Relaxed structures: Fm-3m Xe(111) on R-3m GeSb2Te4(0001)

1 cell of Xe(111) on 1 of GeSb2Te4(0001), with [01-1] along [1-210]; the film is strained by −1.6% and −1.6% in the plane and +1.0% along its normal. The learned potential PET-MAD placed the film on the substrate, for up to three pairs of terminations. DFT then relaxed up to 6 Å on each side of the interface, with the rest of the substrate held and the rest of the film rigid, and the same atoms of each slab alone.

The interface (Ge2Sb4Te8Xe6), relaxed in r2SCAN+rVV10:
20
Lattice="4.2598 0 0 -2.1299 3.6891 0 0 0 60.48" pbc="T T F"
Te 0.002 2.46 7.128
Sb 2.136 1.232 8.827
Te 0.001 0.002 10.837
Ge 0 2.459 12.494
Te 2.13 1.23 14.183
Sb 0 0 16.191
Te 0 2.459 17.891
Te 2.13 1.23 20.846
Sb 0 0 22.546
Te 0 2.459 24.555
Ge 2.13 1.23 26.244
Te -2.114 3.681 27.932
Sb -0.021 2.47 29.936
Te 2.145 1.222 31.64
Xe -0.023 0.042 35.288
Xe 2.096 1.278 38.903
Xe -0.04 2.541 42.494
Xe -0.04 0.081 46.063
Xe 2.089 1.3 49.704
Xe -0.041 2.535 53.33

The strained slab of Fm-3m Xe(111) alone (Xe6), relaxed in r2SCAN+rVV10:
6
Lattice="4.2598 0 0 -2.1299 3.6891 0 0 0 32" pbc="T T F"
Xe 4.206 0.076 6.969
Xe 2.054 1.315 10.588
Xe -0.042 2.547 14.195
Xe -0.042 0.088 17.764
Xe 2.087 1.307 21.405
Xe -0.043 2.542 25.031
